Relaxed surfaces of W6CaO12 (R-3)

Miller indices refer to the conventional cell with roughly a = 10.2 Å, c = 8.1 Å. A slab's termination, or an adsorbate's site, needn't be the most stable one. Unless it was free, the lattice is the bulk crystal's, which may come from another functional.

A (13-41) slab (5 Ca, 60 O and 30 W atoms), relaxed in r2SCAN:
95
Lattice="7.9118 0 0 1.3535 12.8514 0 0 0 26.7987" pbc="T T F"
O 2.555 5.791 7.451
O 4.573 7.725 7.624
O 2.723 10.033 7.593
O 3.021 2.893 7.698
O 5.292 5.02 7.655
O 2.02 0.036 8.069
O 0.232 1.933 8.14
W 3.602 4.639 8.589
W 3.024 7.239 8.641
Ca 6.751 3.542 8.654
W 5.511 6.597 8.878
W 3.282 11.001 8.88
W 0.241 0.196 9.003
W 2.062 1.984 9.056
O 1.977 3.965 9.715
O 1.326 6.928 9.682
O 4.802 3.439 9.764
O 5.092 11.152 9.772
O 6.197 0.14 9.875
O 6.646 5.395 9.907
O 3.252 8.907 9.853
O 5.959 8.224 9.969
O 3.217 1.21 10.143
O 7.932 10.263 10.126
O 2.174 11.694 10.318
W 2.393 5.695 10.768
W 4.959 4.946 10.951
W 4.34 7.6 11.024
W 6.299 10.023 11.074
W 5.765 12.654 11.07
Ca 1.28 8.671 11.175
W 8.302 11.828 11.396
O 2.755 7.224 12.018
O 6.397 3.77 12.083
O 3.349 4.597 12.146
O 0.752 5.54 12.149
O 5.554 6.458 12.145
O 4.624 9.434 12.093
O 4.072 12.331 12.081
O 4.697 1.275 12.255
O 7.246 8.773 12.306
O 7.303 0.647 12.421
O 1.293 2.871 12.383
O 1.319 10.558 12.504
W 5.022 11.084 13.192
W 7.548 2.628 13.316
W 7.032 5.261 13.309
Ca 2.655 1.339 13.399
W 5.673 0.05 13.482
W 7.542 10.267 13.49
W 1.641 4.445 13.606
O 5.344 4.971 14.295
O 5.918 2.03 14.377
O 5.37 12.658 14.415
O 0.612 1.403 14.543
O 7.329 6.756 14.493
O 5.911 9.989 14.649
O 2.591 3.198 14.717
O 2.039 6.095 14.705
O 1.109 9.071 14.654
O 3.314 10.931 14.653
O 8.177 11.759 14.716
O 3.908 8.305 14.781
W 6.273 3.701 15.403
Ca 5.383 6.858 15.624
W 0.898 2.875 15.729
W 8.275 5.506 15.725
W 2.323 7.929 15.775
W 1.704 10.583 15.848
W 4.27 9.834 16.031
O 4.489 3.835 16.481
O 2.093 1.467 16.655
O 6.642 5.266 16.673
O 8.615 7.305 16.829
O 7.024 2.537 16.923
O 3.411 6.622 16.945
O 7.928 10.134 16.892
O 1.571 4.377 17.027
O 1.861 12.089 17.035
O 5.337 8.601 17.117
O 4.686 11.564 17.084
W 3.247 0.694 17.743
W 5.068 2.481 17.796
W 3.381 4.527 17.919
W 1.152 8.932 17.92
Ca 7.824 11.986 18.145
W 3.639 8.289 18.157
W 3.061 10.89 18.21
O 5.077 0.745 18.659
O 3.29 2.641 18.729
O 1.371 10.509 19.144
O 3.642 12.636 19.1
O 3.94 5.496 19.206
O 2.09 7.804 19.174
O 4.108 9.738 19.347

A (10-11) slab (4 Ca, 48 O and 24 W atoms), relaxed in r2SCAN:
76
Lattice="6.4653 0 0 -3.2166 12.5158 0 0 0 26.8102" pbc="T T F"
O 1.935 3.945 7.959
O 3.726 10.064 8.019
O 3.733 6.04 8.497
O -1.081 12.18 8.494
O 3.911 2.173 8.589
Ca 6.006 1.599 8.716
W 3.715 4.157 8.659
O -0.773 8.316 8.795
W -0.941 10.251 8.753
O -0.695 4.057 9.161
O 1.036 10.337 9.296
O 1.221 6.05 9.737
O 2.926 12.153 9.692
W 1.363 4.155 9.792
W 3.098 10.179 9.81
O 1.397 1.919 9.944
O 3.134 8.171 10.112
W 3.044 6.104 10.329
W -1.707 12.224 10.35
W 3.253 2.276 10.497
W -1.379 8.469 10.604
O 3.378 0.124 10.893
O -1.462 6.323 10.917
O 5.133 2.318 11.015
W 4.969 4.35 11.045
W 0.239 10.562 11.139
O 0.399 8.597 11.345
O 0.577 4.146 11.645
O 2.297 10.397 11.698
W 2.539 4.191 12.22
W -2.248 10.411 12.271
O 2.734 2.266 12.391
O 2.577 6.146 12.401
O -2.27 12.403 12.352
O -2.03 8.526 12.542
O 4.461 4.23 12.856
O -0.344 10.626 12.952
Ca 4.85 1.968 13.238
Ca -0.009 8.49 13.572
O 1.969 12.347 13.859
O 0.38 6.227 13.954
O 0.405 1.931 14.268
O 2.264 4.311 14.409
O 2.107 8.192 14.419
W 0.624 0.046 14.539
O -2.571 10.57 14.458
W 2.302 6.266 14.59
O 2.544 0.06 15.113
O 4.264 6.311 15.165
O 4.442 1.86 15.466
W 1.385 12.411 15.671
W -0.128 6.108 15.765
O -0.292 8.139 15.795
O -0.163 4.134 15.893
O 1.463 10.333 15.917
W -0.245 1.989 16.206
W 1.587 8.181 16.313
W 1.797 4.353 16.481
W 3.332 10.749 16.46
O 1.707 2.286 16.699
O 3.444 8.538 16.867
W 1.743 0.278 17
W 3.478 6.303 17.019
O 3.62 4.407 17.074
O -1.301 10.82 17.118
O 3.805 0.12 17.514
O -0.929 6.4 17.649
O 5.614 2.142 18.015
W 5.782 0.206 18.057
Ca -1.165 8.859 18.094
W 1.126 6.301 18.151
O 0.93 8.285 18.221
O 1.108 4.418 18.313
O 2.705 10.793 18.316
O 1.115 0.394 18.791
O 2.906 6.513 18.851
